Relaxed structures: Au2Pb with Zn on 6 of 16 Au sites and Bi on 2 of 8 Pb sites

The cell and atoms relaxed within their starting symmetry. The learned potential PET-MAD chose the sites of any additives.

The crystal (Au10Bi2Pb6Zn6), relaxed in r2SCAN:
24
Lattice="5.6227 -0.0001 0.0327 -0.0001 7.931 -0.0005 0.0658 0.0009 11.1859" pbc="T T T"
Pb 0.121 2.999 1.325
Pb 2.775 1.001 1.443
Au 1.436 5.947 1.427
Zn 4.228 5.933 1.447
Au 5.407 0.002 2.794
Au 3.059 3.968 2.848
Au 1.408 1.983 4.182
Zn 4.239 1.967 4.195
Pb 0.069 4.967 4.166
Pb 2.722 6.965 4.284
Au 3.038 3.9 5.75
Au 5.479 7.898 5.692
Pb 0.149 2.967 6.909
Zn 4.284 5.911 6.985
Bi 2.98 1.018 7.141
Au 1.511 6.001 7.143
Zn 0.056 0.047 8.363
Zn 2.854 4.012 8.432
Au 1.4 2.036 9.652
Bi 5.553 4.984 9.686
Zn 4.25 1.946 9.842
Pb 2.761 6.933 9.886
Au 3.054 3.933 11.134
Au 5.494 7.866 11.077
